Relaxed crystal structures

Zr6Ga2C (P21/c), relaxed in r2SCAN:
{"group": "P2_1/c", "cell": {"a": 5.792, "b": 7.07, "c": 10.358, "beta": 122.73}, "sites": [["Zr", "4e", 0.1371, 0.0279, 0.2546], ["Zr", "4e", 0.1927, 0.7014, 0.0489], ["Zr", "4e", 0.3813, 0.1667, 0.046], ["Ga", "4e", 0.3162, 0.1111, 0.7444], ["C", "2a", 0, 0, 0]]}

Zr6Ga2C (P21/c), relaxed in PBEsol:
{"group": "P2_1/c", "cell": {"a": 5.699, "b": 7.012, "c": 10.229, "beta": 122.52}, "sites": [["Zr", "4e", 0.1398, 0.0267, 0.2553], ["Zr", "4e", 0.1906, 0.702, 0.0479], ["Zr", "4e", 0.3821, 0.1682, 0.0436], ["Ga", "4e", 0.3184, 0.11, 0.744], ["C", "2a", 0, 0, 0]]}
